Relaxed crystal structures

LaTaO4 (I41/amd), relaxed in PBE:
{"group": "I4_1/amd", "origin": 2, "cell": {"a": 7.641, "c": 6.917}, "sites": [["La", "4a", 0, 0.75, 0.125], ["Ta", "4b", 0, 0.25, 0.375], ["O", "16h", 0, 0.0645, 0.2004]]}

La4Hf3O12 (R-3), relaxed in PBE:
{"group": "R-3", "cell": {"a": 5.832, "c": 27}, "sites": [["La", "6c", 0, 0, 0.1399], ["La", "6c", 0, 0, 0.2817], ["Hf", "3a", 0, 0, 0], ["Hf", "6c", 0, 0, 0.423], ["O", "18f", 0.0034, 0.4177, 0.2915], ["O", "18f", 0.0168, 0.6017, 0.8772]]}

LaTaO4 (P2/c), relaxed in PBE:
{"group": "P2/a", "cell": {"a": 5.51, "b": 5.775, "c": 5.34, "beta": 96.7}, "sites": [["La", "2e", 0.25, 0.7663, 0], ["Ta", "2f", 0.25, 0.319, 0.5], ["O", "4g", 0.4957, 0.436, 0.2797], ["O", "4g", 0.1149, 0.1038, 0.2585]]}
